Relaxed structures: amorphous Ni58Nb42

A learned potential made each cell by melting and quenching, and DFT then relaxed it at 0 K.

A cell of the glass, with its volume free (42 Nb and 58 Ni atoms), relaxed in r2SCAN:
100
Lattice="11.1035 0 0 0 11.1035 0 0 0 11.1035" pbc="T T T"
Nb 2.41 2.609 0.135
Nb 5.096 3.349 0.127
Ni 9.352 8.822 0.494
Ni 1.1 4.811 0.624
Ni 6.76 8.281 0.613
Ni 3.205 9.714 0.627
Ni 11.085 7.079 0.706
Ni 7.841 10.781 0.744
Nb 5.559 6.079 0.938
Ni 6.488 1.618 1.038
Ni 4.004 0.93 1.138
Nb 8.67 6.426 1.148
Nb 8.927 2.114 1.154
Ni 9.925 4.331 1.329
Ni 2.653 6.954 1.254
Ni 0.277 1.801 1.416
Ni 1.55 11.069 1.478
Nb 10.228 10.547 2.136
Nb 3.233 4.495 2.283
Ni 5.713 10.842 2.305
Nb 7.123 4.085 2.445
Nb 4.549 8.412 2.419
Ni 2.64 1.987 2.732
Nb 1.395 8.764 2.667
Nb 7.694 9.209 2.66
Ni 5.062 2.714 2.826
Nb 0.648 6.055 2.812
Ni 9.956 7.967 2.919
Ni 3.278 10.528 2.925
Nb 0.469 3.423 3.147
Nb 6.79 6.853 3.286
Ni 9.27 5.663 3.416
Nb 7.527 1.062 3.525
Ni 10.117 1.357 3.656
Ni 8.989 3.324 3.747
Ni 2.878 6.923 3.766
Nb 1.272 0.468 4.187
Nb 4.604 0.806 4.411
Nb 4.738 5.278 4.405
Ni 6.08 9.845 4.432
Ni 10.849 9.519 4.545
Ni 1.899 4.858 4.68
Ni 8.562 10.144 4.77
Ni 3.511 2.997 4.877
Ni 4.937 7.82 4.952
Ni 7.765 4.903 5.085
Nb 8.482 7.468 5.232
Nb 6.284 3.005 5.301
Nb 2.808 9.194 5.251
Nb 10.446 4.848 5.521
Nb 0.686 7.369 5.471
Ni 0.577 2.53 5.597
Ni 10.202 0.444 5.806
Ni 3.059 6.493 6.149
Ni 2.5 0.952 6.332
Nb 9.009 2.551 6.274
Ni 6.245 6.325 6.314
Nb 7.067 0.391 6.445
Ni 4.55 10.409 6.387
Ni 6.7 9.014 6.501
Ni 0.984 10.117 6.58
Ni 4.751 4.435 6.823
Nb 2.295 3.806 6.938
Nb 9.643 9.267 6.939
Ni 9.935 6.633 7.177
Nb 4.612 1.723 7.363
Nb 4.559 7.969 7.445
Nb 8.175 5.013 7.645
Ni 0.981 5.888 7.582
Ni 10.851 3.777 7.775
Nb 0.271 1.36 7.91
Ni 7.779 7.475 7.851
Ni 9.067 0.363 8.032
Ni 1.8 8.155 8.072
Ni 6.563 3.173 8.156
Ni 3.204 5.9 8.437
Nb 2.845 10.422 8.46
Ni 5.591 10.417 8.473
Ni 2.462 1.926 8.685
Ni 0.062 10.022 8.77
Ni 9.035 2.695 8.983
Ni 4.071 3.624 9.008
Nb 5.675 5.606 9.016
Ni 1.642 4.194 9.337
Nb 10.077 7.631 9.326
Ni 5.972 8.177 9.406
Nb 8.034 9.522 9.523
Nb 7.1 1.232 9.596
Ni 4.471 1.2 9.856
Nb 10.307 5.021 9.917
Ni 1.43 6.579 9.97
Ni 7.734 6.701 10.088
Ni 1.445 0.47 10.248
Nb 3.699 7.764 10.188
Ni 11.095 2.694 10.341
Nb 10.013 0.335 10.452
Nb 7.578 4.068 10.656
Ni 3.392 5.204 10.796
Nb 0.992 9.097 10.842
Nb 5.414 10.298 10.949

A cell of the glass, with its volume free (42 Nb and 58 Ni atoms), relaxed in r2SCAN:
100
Lattice="11.108 0 0 0 11.108 0 0 0 11.108" pbc="T T T"
Ni 5.079 5.484 0.048
Ni 0.908 5.15 0.161
Nb 4.059 10.034 0.345
Ni 3.131 4.148 0.445
Nb 6.22 7.75 0.543
Nb 3.65 1.648 0.62
Ni 6.076 2.896 0.614
Nb 10.499 7.495 0.608
Ni 1.738 8.963 0.595
Ni 8.614 2.979 0.672
Ni 1.105 2.556 0.886
Ni 8.419 9.025 1.137
Nb 3.129 6.667 1.227
Nb 6.924 0.628 1.299
Ni 7.127 4.942 1.372
Ni 10.725 9.962 1.361
Nb 10.125 1.29 1.713
Ni 1.659 0.21 1.972
Nb 9.765 4.949 2.009
Ni 0.828 6.666 2.255
Ni 8.134 6.911 2.256
Ni 6.24 9.501 2.388
Nb 1.537 4.308 2.531
Nb 4.698 4.28 2.517
Ni 5.625 6.583 2.489
Ni 5.348 1.913 2.822
Nb 7.67 3.011 2.94
Ni 4.089 8.306 2.889
Ni 2.909 2.078 2.967
Ni 8.563 10.578 2.975
Nb 1.558 8.941 3.079
Nb 3.976 10.826 3.094
Ni 0.669 1.972 3.444
Nb 9.878 8.359 3.4
Ni 2.797 6.341 3.696
Ni 10.883 10.789 3.742
Ni 7.014 5.255 3.782
Ni 9.201 1.499 4.112
Ni 9.276 5.888 4.279
Nb 6.67 0.362 4.388
Ni 10.844 3.967 4.428
Nb 7.313 8.11 4.39
Ni 5.231 9.37 4.668
Ni 1.966 11.07 4.668
Nb 0.608 6.408 4.783
Nb 2.653 3.812 4.852
Nb 4.831 6.254 4.891
Ni 4.176 1.55 4.952
Nb 5.849 3.382 5.187
Ni 8.553 3.684 5.254
Ni 0.434 9.016 5.417
Nb 3.038 8.45 5.604
Nb 9.166 10.204 5.675
Nb 11.008 1.659 5.816
Ni 9.656 7.515 5.969
Nb 7.448 6.044 6.174
Ni 3.981 10.703 6.277
Ni 2.407 1.508 6.474
Ni 2.574 5.851 6.465
Ni 6.571 10.168 6.456
Nb 8.18 1.535 6.586
Ni 5.6 7.953 6.604
Nb 10.117 5.023 6.809
Ni 1.101 3.654 6.927
Nb 3.771 3.494 7.161
Ni 4.991 5.561 7.234
Nb 1.485 10.322 7.225
Nb 5.676 1.298 7.39
Ni 7.803 8.401 7.362
Nb 0.979 7.512 7.621
Nb 7.177 3.936 7.712
Ni 10.114 8.956 7.716
Ni 3.6 7.637 7.895
Ni 9.919 2.875 8.082
Ni 0.834 1.496 8.22
Nb 9.957 0.162 8.446
Ni 8.414 6.156 8.514
Ni 0.78 5.225 8.681
Nb 5.157 9.604 8.67
Ni 7.459 10.861 8.675
Nb 3.37 0.819 8.868
Nb 6.076 6.747 8.993
Nb 3.18 5.605 9.277
Ni 10.377 6.941 9.314
Ni 2.523 9.358 9.271
Nb 7.816 2.048 9.632
Nb 4.929 3.346 9.558
Nb 1.799 3.099 9.66
Nb 8.475 8.667 9.663
Ni 0.011 9.247 9.884
Ni 5.579 0.854 10.103
Nb 9.832 4.492 10.071
Ni 1.538 7.232 10.13
Ni 7.226 4.576 10.173
Ni 10.431 1.96 10.318
Ni 4.036 7.724 10.308
Nb 1.178 0.184 10.633
Ni 6.658 9.993 10.81
Ni 9.067 10.969 10.832
Ni 8.368 6.539 10.975

A cell of the glass, with its volume free (42 Nb and 58 Ni atoms), relaxed in r2SCAN:
100
Lattice="11.0933 0 0 0 11.0933 0 0 0 11.0933" pbc="T T T"
Ni 0.731 6.983 0.037
Nb 4.426 1.329 0.462
Ni 10.749 4.88 0.515
Nb 6.943 8.361 0.737
Ni 8.859 6.494 0.753
Ni 9.85 10.99 0.954
Ni 2.635 7.626 1.112
Ni 2.173 1.992 1.375
Nb 6.109 3.865 1.4
Nb 1.999 4.696 1.383
Ni 2.702 10.387 1.397
Nb 10.626 2.457 1.451
Nb 4.687 6.357 1.626
Ni 0.545 9.206 1.646
Ni 7.281 10.758 1.713
Nb 4.922 9.607 2.096
Ni 8.219 2.039 2.199
Ni 9.072 8.748 2.172
Ni 5.747 1.656 2.417
Ni 9.044 4.42 2.438
Nb 10.742 6.881 2.397
Ni 3.894 3.426 2.539
Nb 7.448 6.314 2.773
Nb 0.83 0.339 3.038
Ni 0.308 4.66 3.104
Ni 2.913 5.974 3.317
Nb 9.268 10.985 3.338
Nb 2.497 8.532 3.376
Nb 3.511 0.739 3.487
Ni 1.694 2.78 3.588
Ni 6.997 9.026 3.638
Ni 5.212 7.456 3.753
Ni 5.188 5.022 3.918
Nb 10.187 2.569 4.054
Nb 6.411 0.297 4.184
Nb 7.272 3.456 4.216
Ni 8.864 7.708 4.394
Nb 0.028 9.08 4.476
Ni 1.003 6.596 4.623
Ni 4.845 2.607 4.686
Nb 9.579 5.436 4.833
Nb 4.486 9.518 5.137
Nb 3.009 4.334 5.226
Ni 6.998 6.161 5.169
Ni 2.008 10.488 5.263
Ni 0.599 4.217 5.42
Ni 8.356 1.045 5.48
Ni 10.714 0.441 5.582
Nb 1.778 1.717 5.914
Nb 3.921 6.861 5.869
Nb 8.623 9.563 5.919
Ni 6.38 8.182 6.171
Ni 4.074 0.583 6.298
Ni 10.563 7.528 6.284
Ni 1.971 8.349 6.301
Nb 9.998 2.704 6.6
Nb 5.709 4.705 6.604
Ni 6.397 10.677 6.616
Nb 6.439 2.13 6.655
Ni 8.214 4.348 6.684
Ni 1.602 5.982 6.921
Ni 4.023 2.842 7.089
Ni 0.026 9.837 7.051
Nb 8.377 6.798 7.241
Ni 10.511 5.282 7.305
Ni 1.371 3.595 7.616
Ni 4.491 9.162 7.622
Ni 3.559 5.015 7.947
Nb 8.84 0.335 8.006
Nb 2.314 10.394 7.989
Ni 0.454 1.29 8.223
Ni 9.31 8.796 8.33
Nb 5.547 6.675 8.439
Ni 2.968 7.398 8.481
Nb 0.546 7.841 8.481
Nb 6.812 9.176 8.598
Nb 5.319 0.678 8.687
Ni 7.827 2.581 8.719
Ni 7.568 5.041 8.876
Nb 2.846 2.082 9.068
Nb 10.083 3.688 9.098
Ni 10.786 10.357 9.373
Nb 1.57 5.267 9.531
Ni 9.982 6.216 9.547
Nb 5.511 3.633 9.581
Ni 7.918 7.311 9.734
Ni 3.531 10.66 10.138
Ni 9.782 1.478 10.17
Ni 3.856 5.862 10.332
Ni 8.325 10.33 10.265
Nb 4.354 8.35 10.409
Ni 1.73 9.033 10.372
Ni 0.946 2.959 10.482
Ni 5.938 10.389 10.759
Nb 1.11 0.342 10.893
Ni 6.389 5.964 10.88
Nb 9.985 8.604 10.912
Nb 7.274 1.453 10.96
Ni 3.456 3.564 10.999
Nb 8.331 4.081 11.09

A cell of the glass, with its volume free (42 Nb and 58 Ni atoms), relaxed in r2SCAN:
100
Lattice="11.0953 0 0 0 11.0953 0 0 0 11.0953" pbc="T T T"
Ni 6.786 7.76 0.117
Ni 4.84 0.622 0.204
Nb 0.928 4.327 0.274
Ni 5.851 2.82 0.36
Ni 9.924 2.969 0.557
Nb 4.661 9.227 0.578
Nb 7.834 1.252 0.716
Nb 3.167 2.808 0.763
Ni 9.754 7.44 0.805
Ni 2.318 8.205 0.906
Ni 10.168 0.244 1.124
Ni 8.476 9.462 1.112
Ni 0.871 1.822 1.296
Nb 2.259 10.837 1.47
Ni 7.842 3.747 1.553
Nb 3.031 5.622 1.556
Ni 7.647 6.197 1.805
Ni 5.211 6.762 1.783
Ni 9.952 5.101 1.941
Ni 6.408 10.846 1.952
Ni 0.72 6.584 2.079
Nb 0.088 9.211 2.164
Nb 4.801 1.586 2.565
Ni 9.369 2.167 2.672
Nb 5.714 4.358 2.702
Nb 6.462 8.561 2.806
Ni 4.273 10.223 3.039
Nb 0.55 3.4 3.199
Nb 2.957 8.12 3.234
Ni 0.036 0.642 3.278
Ni 2.391 1.551 3.325
Ni 3.327 3.826 3.314
Nb 9.281 7.571 3.256
Nb 8.695 10.681 3.295
Nb 7.096 2.053 3.944
Nb 8.497 4.532 3.943
Ni 1.822 10.283 3.876
Ni 2.027 5.702 4.014
Ni 4.39 6.206 4.027
Ni 6.791 6.386 4.147
Ni 10.783 5.53 4.164
Ni 0.71 7.734 4.265
Ni 6.114 10.812 4.434
Ni 4.308 2.192 4.86
Ni 4.74 8.635 4.861
Nb 9.677 1.738 5.197
Nb 10.615 9.736 5.165
Nb 7.556 8.745 5.343
Nb 1.231 1.133 5.531
Nb 5.387 4.32 5.543
Ni 9.654 6.979 5.622
Nb 3.692 10.896 5.588
Nb 2.181 3.781 5.735
Ni 2.04 8.967 5.827
Ni 8.024 0.092 5.932
Ni 0.724 6.203 6.146
Ni 5.546 6.946 6.135
Nb 3.101 6.647 6.249
Ni 7.728 3.37 6.264
Nb 10.316 4.175 6.421
Nb 7.755 5.944 6.647
Nb 6.004 1.412 6.705
Ni 5.716 9.887 6.688
Ni 3.634 2.009 7.153
Ni 9.221 8.532 7.257
Ni 0.185 2.126 7.518
Ni 3.751 8.794 7.458
Ni 3.633 4.474 7.664
Nb 10.381 10.763 7.749
Ni 6.859 7.993 7.779
Nb 0.71 8.136 7.824
Nb 1.88 10.832 7.965
Nb 8.693 1.97 8.157
Ni 9.974 6.344 8.211
Ni 8.551 4.415 8.289
Nb 7.531 10.317 8.252
Nb 6.068 3.879 8.416
Nb 1.16 5.173 8.422
Ni 5.13 6.241 8.36
Ni 2.862 6.88 8.768
Nb 4.566 10.954 8.871
Nb 2.112 2.663 8.96
Ni 10.489 3.618 9.29
Ni 7.405 6.268 9.274
Ni 5.309 8.606 9.302
Ni 6.61 1.315 9.497
Ni 4.441 2.377 9.555
Nb 8.922 8.305 9.748
Ni 2.814 9.072 9.757
Nb 11.049 1.344 10.084
Ni 3.422 4.74 10.068
Ni 9.052 10.922 10.106
Ni 2.58 0.57 10.312
Ni 7.888 3.287 10.257
Nb 0.365 9.653 10.408
Nb 0.785 6.987 10.534
Ni 6.733 10.191 10.628
Nb 9.234 5.349 10.689
Ni 4.129 6.983 10.694
Nb 5.97 5.231 11.001

A cell of the glass, with its volume free (42 Nb and 58 Ni atoms), relaxed in r2SCAN:
100
Lattice="11.1023 0 0 0 11.1023 0 0 0 11.1023" pbc="T T T"
Nb 7.328 2.468 0.079
Ni 4.351 3.335 0.18
Nb 8.35 6.765 0.167
Ni 8.129 9.28 0.214
Ni 1.379 9.705 0.447
Nb 4.211 5.956 0.516
Ni 6.477 4.744 0.609
Ni 10.46 8.099 0.645
Ni 5.915 10.459 0.564
Ni 8.924 4.348 0.834
Ni 6.069 7.444 0.966
Nb 0.565 1.037 1.16
Nb 1.282 6.77 1.292
Ni 0.509 3.986 1.384
Ni 10.076 10.298 1.408
Nb 5.044 1.52 1.654
Nb 4.101 9.077 1.75
Ni 9.476 2.037 1.785
Nb 7.799 0.081 1.962
Ni 2.701 0.326 2.042
Ni 2.786 2.882 2.125
Ni 10.063 6.117 2.092
Ni 7.303 3.273 2.389
Ni 2.773 5.21 2.445
Nb 7.44 6.026 2.627
Ni 6.705 8.706 2.7
Nb 0.943 9.631 2.885
Nb 4.99 4.099 2.996
Ni 4.898 6.724 3.008
Nb 9.175 8.493 2.966
Ni 2.69 7.688 3.221
Ni 5.559 10.715 3.175
Nb 9.605 3.971 3.343
Nb 0.835 2.307 3.62
Ni 0.694 5.165 3.64
Ni 0.308 7.489 3.695
Ni 3.22 10.01 3.934
Nb 9.834 0.461 3.999
Nb 3.853 1.389 4.194
Nb 6.854 1.786 4.268
Ni 2.716 3.751 4.44
Ni 9.463 6.331 4.41
Ni 7.755 10.122 4.419
Nb 7.249 4.866 4.789
Ni 7.277 7.488 4.846
Nb 5.095 8.596 4.836
Ni 1.315 0.092 4.854
Nb 2.776 6.056 5.01
Ni 5.166 5.97 5.344
Ni 10.318 9.201 5.32
Ni 9.069 2.727 5.362
Ni 4.925 3.392 5.412
Ni 5.736 10.994 5.543
Nb 1.771 8.566 5.641
Nb 0.421 3.987 5.919
Ni 0.217 6.464 5.855
Ni 10.92 1.541 6.13
Ni 3.362 10.436 6.25
Nb 2.569 1.953 6.39
Ni 9.224 4.967 6.418
Nb 8.292 0.561 6.572
Ni 7.225 9.23 6.597
Nb 8.949 7.368 6.772
Nb 7.106 3.505 6.912
Ni 3.953 7.683 6.881
Nb 0.618 10.702 7.243
Nb 3.732 4.62 7.256
Nb 5.369 1.539 7.396
Nb 6.135 6.634 7.485
Ni 1.95 6.483 7.595
Ni 0.158 8.206 7.607
Ni 9.705 3.08 7.734
Ni 9.32 9.673 7.719
Nb 5.242 9.921 7.822
Ni 2.966 0.345 8.322
Nb 1.126 2.609 8.411
Nb 10.991 5.42 8.371
Ni 9.99 0.866 8.519
Nb 2.524 8.914 8.636
Ni 7.785 2.093 8.85
Ni 7.566 8.201 8.92
Ni 3.551 2.538 9.099
Nb 8.294 4.948 9.094
Ni 3.842 6.543 9.119
Nb 5.551 3.999 9.24
Ni 9.708 7.366 9.328
Nb 7.519 10.749 9.346
Ni 1.011 0.454 9.83
Ni 0.95 7.388 9.843
Ni 5.535 1.194 9.923
Ni 6.226 6.324 9.946
Nb 10.548 9.691 9.879
Nb 2.17 4.742 10.117
Nb 5.277 8.601 10.095
Nb 10.339 2.978 10.342
Nb 3.42 0.033 10.677
Ni 9.241 0.709 10.819
Ni 10.686 5.605 10.865
Ni 2.965 8.04 10.913
Ni 2.102 2.408 11.018

A cell of the glass, with its volume free (42 Nb and 58 Ni atoms), relaxed in r2SCAN:
100
Lattice="11.1054 0 0 0 11.1054 0 0 0 11.1054" pbc="T T T"
Ni 7.436 4.119 0.061
Ni 2.531 6.923 0.095
Nb 2.368 2.133 0.177
Nb 5.25 8.208 0.156
Nb 8.27 6.673 0.271
Ni 3.577 4.622 0.507
Ni 9.83 4.541 0.749
Nb 6.565 1.467 0.96
Ni 10.13 8.725 0.955
Ni 3.203 9.14 1.028
Nb 9.139 0.137 1.325
Ni 10.978 2.324 1.342
Nb 0.965 10.922 1.421
Nb 1.18 4.625 1.49
Ni 6.443 10.036 1.506
Ni 4.3 2.499 1.756
Nb 5.885 4.436 1.971
Ni 10.337 6.497 1.991
Ni 6.472 7.052 2.034
Nb 1.122 7.936 1.995
Nb 3.838 0.056 2.131
Nb 3.773 6.591 2.169
Nb 8.423 2.822 2.476
Ni 8.251 5.449 2.46
Ni 1.973 2.142 2.652
Nb 8.37 8.993 2.719
Ni 3.335 4.311 3.063
Ni 10.378 4.269 3.166
Ni 10.736 9.901 3.212
Nb 5.217 8.772 3.37
Nb 6.433 0.48 3.544
Ni 2.694 9.075 3.471
Ni 1.226 5.985 3.562
Nb 10.844 1.628 3.716
Ni 1.821 0.06 4.026
Ni 6.076 3.024 4.044
Ni 8.84 0.121 4.165
Ni 7.42 7.391 4.26
Nb 3.688 1.795 4.354
Nb 5.611 5.764 4.392
Nb 9.88 6.486 4.531
Ni 0.58 8.212 4.613
Ni 8.017 4.784 4.664
Nb 1.626 3.905 4.872
Ni 4.244 10.441 4.997
Nb 3.009 6.99 5.05
Ni 9.18 8.968 5.188
Nb 8.317 2.41 5.395
Ni 4.228 4.047 5.397
Ni 10.332 4.057 5.597
Nb 6.862 9.947 5.713
Nb 11.085 10.643 5.708
Ni 5.404 8.05 5.806
Ni 2.286 9.257 5.942
Ni 0.816 6.101 5.974
Ni 0.507 2.032 6.201
Ni 2.526 0.508 6.341
Ni 6.452 4.002 6.284
Nb 5.435 1.638 6.382
Nb 7.795 7.051 6.647
Ni 2.774 2.786 6.836
Ni 8.317 0.545 6.892
Ni 2.916 5.25 6.988
Ni 5.271 5.97 6.965
Ni 8.51 4.417 7.135
Nb 10.671 8.299 7.082
Ni 3.72 7.691 7.403
Ni 10.121 6.007 7.564
Nb 4.081 10.135 7.586
Ni 8.437 9.44 7.765
Ni 4.788 3.762 7.89
Nb 0.773 4.33 7.865
Ni 10.446 0.062 7.951
Nb 9.842 2.511 7.981
Ni 1.479 9.858 8.226
Ni 6.414 10.854 8.274
Nb 1.606 7.206 8.442
Nb 1.503 1.305 8.479
Nb 7.055 2.254 8.472
Ni 4.169 1.423 8.616
Nb 6.066 8.096 8.592
Nb 6.885 5.243 8.81
Ni 8.758 7.431 9.02
Ni 2.863 3.391 9.203
Nb 3.943 5.888 9.279
Ni 8.558 0.399 9.476
Ni 9.258 4.714 9.471
Ni 3.447 8.73 9.61
Nb 10.366 9.558 9.767
Ni 0.305 3.257 10.149
Ni 1.673 5.099 10.149
Nb 5.19 3.192 10.336
Nb 10.829 6.608 10.295
Ni 2.514 10.934 10.274
Ni 11.027 0.853 10.399
Nb 5.017 11.008 10.447
Nb 7.696 9.479 10.478
Nb 9.101 2.432 10.742
Ni 1.288 8.867 10.717
Ni 5.724 5.847 11.028
